Relaxed point defects in Nb29N50 (Amm2)

Each is one defect in a periodic cell, named by the atoms that it adds and removes. Nearby atoms may have rearranged, and its site needn't be the most stable one. Unless it was free, the lattice is the bulk crystal's, which may come from another functional.

One interstitial H atom (HN50Nb29, net moment 2.1 μB), relaxed in r2SCAN with the lattice free:
80
Lattice="10.3139 0 -0.0027 0.0013 -9.6964 -5.1532 0.0054 -19.3928 -20.6127" pbc="T T T"
N 3.355 -27.141 -23.791
N 6.983 -27.148 -23.787
Nb 0.011 -25.222 -23.676
N 5.169 -25.21 -23.346
N 1.862 -25.179 -22.619
N 8.477 -25.178 -22.619
Nb 1.972 -23.262 -21.962
Nb 8.363 -23.259 -21.959
N 3.82 -23.273 -21.105
N 6.515 -23.273 -21.102
N 8.91 -19.396 -20.15
N 1.359 -23.259 -20.129
N 8.976 -23.257 -20.127
N 1.409 -19.396 -20.129
H 0.406 -19.396 -19.866
Nb 3.194 -19.396 -19.274
Nb 7.218 -19.396 -19.284
N 3.354 -21.348 -18.638
N 6.982 -21.341 -18.633
N 5.139 -19.396 -18.143
N 0.008 -21.437 -17.701
N 0.008 -17.356 -17.701
Nb 5.16 -21.305 -17.536
Nb 5.16 -17.488 -17.536
N 1.947 -19.396 -17.363
N 8.387 -19.396 -17.325
Nb 1.871 -17.434 -16.847
Nb 8.445 -17.43 -16.842
N 3.816 -17.492 -15.953
N 6.517 -17.487 -15.95
N 1.351 -17.414 -14.967
N 8.978 -17.4 -14.961
Nb 3.205 -17.456 -14.139
Nb 7.122 -17.458 -14.132
Nb 3.221 -13.579 -14.102
Nb 7.112 -13.574 -14.097
N 3.37 -15.53 -13.501
N 6.963 -15.528 -13.496
Nb 0.008 -13.571 -13.37
N 5.166 -13.583 -13.04
N 0.007 -15.518 -12.709
Nb 5.167 -15.526 -12.393
N 1.859 -13.614 -12.313
N 8.474 -13.615 -12.313
Nb 1.97 -15.531 -11.656
Nb 8.36 -15.534 -11.653
Nb 1.87 -11.662 -11.694
Nb 8.443 -11.667 -11.689
N 3.814 -11.604 -10.799
N 6.516 -11.609 -10.797
N 1.35 -11.682 -9.813
N 8.976 -11.696 -9.808
Nb 3.203 -11.64 -8.986
Nb 7.121 -11.639 -8.979
N 3.336 -9.7 -8.324
N 6.978 -9.7 -8.34
Nb 10.311 -11.653 -8.234
Nb 10.311 -7.747 -8.234
N 5.163 -11.633 -7.883
N 5.163 -7.767 -7.883
N 0.023 -9.7 -7.567
Nb 5.182 -9.7 -7.226
N 1.817 -7.756 -7.139
N 8.513 -7.76 -7.127
Nb 1.978 -9.7 -6.571
Nb 8.345 -9.7 -6.499
N 3.811 -9.7 -5.64
N 6.473 -9.7 -5.647
N 3.815 -5.824 -5.646
N 6.511 -5.824 -5.643
N 1.355 -5.838 -4.669
N 8.971 -5.84 -4.668
Nb 3.219 -5.821 -3.795
Nb 7.109 -5.827 -3.791
N 3.367 -3.87 -3.194
N 6.96 -3.872 -3.19
N 0.004 -3.882 -2.403
Nb 5.165 -3.874 -2.087
N 1.816 -1.948 -1.985
N 8.512 -1.944 -1.974
